Relaxed crystal structures

BaSrGa3 (Cmcm), relaxed in r2SCAN:
{"group": "Cmcm", "cell": {"a": 4.846, "b": 28.187, "c": 4.362}, "sites": [["Ba", "4c", 0, 0.1975, 0.25], ["Sr", "4c", 0, 0.9346, 0.25], ["Ga", "4c", 0, 0.3432, 0.25], ["Ga", "4c", 0, 0.5219, 0.25], ["Ga", "4c", 0, 0.6103, 0.25]]}

SrC3F (P-3m1), relaxed in r2SCAN:
{"group": "P-3m1", "cell": {"a": 4.313, "c": 8.097}, "sites": [["Sr", "2d", "1/3", "2/3", 0.3034], ["F", "2d", "1/3", "2/3", 0.6087], ["C", "6g", 0.3337, 0, 0]]}

SrC3H (P-3m1), relaxed in r2SCAN:
{"group": "P-3m1", "cell": {"a": 4.306, "c": 8.07}, "sites": [["Sr", "2d", "1/3", "2/3", 0.3107], ["H", "2d", "1/3", "2/3", 0.6203], ["C", "6g", 0.3336, 0, 0]]}

SrC3Cl (P21/m), relaxed in r2SCAN:
{"group": "P2_1/m", "cell": {"a": 7.558, "b": 4.32, "c": 9.098, "beta": 101.95}, "sites": [["Sr", "2e", 0.0741, 0.25, 0.2705], ["Sr", "2e", 0.5607, 0.25, 0.2696], ["Cl", "2e", 0.6558, 0.25, 0.6191], ["Cl", "2e", 0.1568, 0.25, 0.6303], ["C", "4f", 0.2535, 0.0829, 0.0139], ["C", "4f", 0.5807, 0.0822, -0.0099], ["C", "4f", 0.9144, 0.0822, -0.0097]]}

SrC3Br (P21/m), relaxed in r2SCAN:
{"group": "P2_1/m", "cell": {"a": 7.594, "b": 4.337, "c": 9.761, "beta": 101.17}, "sites": [["Sr", "2e", 0.0695, 0.25, 0.25], ["Sr", "2e", 0.5551, 0.25, 0.2506], ["Br", "2e", 0.6569, 0.25, 0.6215], ["Br", "2e", 0.1582, 0.25, 0.6357], ["C", "4f", 0.2532, 0.0829, 0.0127], ["C", "4f", 0.5809, 0.0822, -0.0091], ["C", "4f", 0.9146, 0.0821, -0.0091]]}

SrC3I (P21/m), relaxed in r2SCAN:
{"group": "P2_1/m", "cell": {"a": 7.643, "b": 4.338, "c": 11.556, "beta": 99.33}, "sites": [["Sr", "2e", 0.0609, 0.25, 0.2098], ["Sr", "2e", 0.5428, 0.25, 0.21], ["I", "2e", 0.6622, 0.25, 0.6422], ["I", "2e", 0.1655, 0.25, 0.6577], ["C", "4f", 0.2523, 0.0828, 0.0094], ["C", "4f", 0.5812, 0.0823, -0.0075], ["C", "4f", 0.9151, 0.0823, -0.0075]]}

Na3SrO (P4/nmm), relaxed in r2SCAN:
{"group": "P4/nmm", "origin": 2, "cell": {"a": 3.655, "c": 42.842}, "sites": [["O", "2c", 0.25, 0.25, 0.0891], ["Sr", "2c", 0.25, 0.25, 0.0301], ["O", "2c", 0.25, 0.25, 0.9694], ["Sr", "2c", 0.25, 0.25, 0.9102], ["Na", "2c", 0.25, 0.25, 0.1491], ["Na", "2c", 0.25, 0.25, 0.2742], ["Na", "2c", 0.25, 0.25, 0.4037], ["Na", "2c", 0.25, 0.25, 0.5321], ["Na", "2c", 0.25, 0.25, 0.6611], ["Na", "2c", 0.25, 0.25, 0.7903]]}

SrC3Br (P-3m1), relaxed in r2SCAN:
{"group": "P-3m1", "cell": {"a": 4.361, "c": 11.325}, "sites": [["Sr", "2d", "1/3", "2/3", 0.2085], ["Br", "2d", "1/3", "2/3", 0.6457], ["C", "6g", 0.3336, 0, 0]]}
